Relaxed structures from a DFT study of AlMe3 adsorbed on a free monolayer of h-BN

They can include metastable forms and reference structures, such as a clean host or a free molecule. Learned potentials proposed many of the starting structures, and made any amorphous part.

A slab (AlB25C3H9N25), relaxed in r2SCAN+rVV10 with the first atom held:
63
Lattice="12.5026 0 0 -6.2513 10.8276 0 0 0 21" pbc="T T F"
B 0 1.444 5.028
N 1.25 0.722 5.029
N 3.751 0.722 5.047
N 8.75 0.72 5.039
N 11.252 0.722 5.034
B 2.5 1.444 5.038
B 10.002 1.444 5.03
N 0 2.888 5.029
N 2.5 2.888 5.037
N 10.002 2.887 5.028
B -1.251 3.609 5.035
B 1.25 3.609 5.038
B 3.75 3.61 5.043
B 8.752 3.609 5.045
N -1.25 5.053 5.048
N 1.25 5.054 5.048
N 3.75 5.054 5.037
N 8.752 5.053 5.05
B 2.5 5.775 5.042
B 5 5.775 5.049
N 2.499 7.221 5.047
B -3.751 7.941 5.048
N -3.75 9.384 5.033
N -1.248 9.385 5.047
N 6.251 9.385 5.043
B -5.001 10.107 5.035
B -2.501 10.107 5.04
N 6.251 0.721 5.099
B 4.999 1.445 5.065
B 7.502 1.444 5.071
N 5.001 2.887 5.051
N 7.501 2.886 5.055
B 6.251 3.61 5.056
N 6.251 5.053 5.052
B -2.501 5.775 5.055
B 0 5.773 5.065
B 7.501 5.775 5.053
N -2.499 7.22 5.058
N 0.001 7.22 5.102
N 4.999 7.22 5.056
N 7.501 7.219 5.05
B -1.251 7.941 5.076
B 3.75 7.94 5.073
B 6.251 7.941 5.053
N 3.749 9.385 5.095
B 5.002 10.107 5.055
B 1.252 7.926 5.162
B -0.014 10.111 5.161
B 2.511 10.116 5.156
N 1.25 9.385 5.34
H 9.656 0.078 7.786
H 1.487 6.777 7.8
Al 1.254 9.395 7.811
H -1.128 10.504 7.793
H 8.21 1.09 7.863
H 3.086 7.526 7.873
H -1.282 8.746 7.876
C 8.637 0.134 8.178
C 2.045 7.635 8.188
C -0.666 9.595 8.186
H 8.734 0.187 9.271
H 2.042 7.529 9.281
H -0.756 9.657 9.279
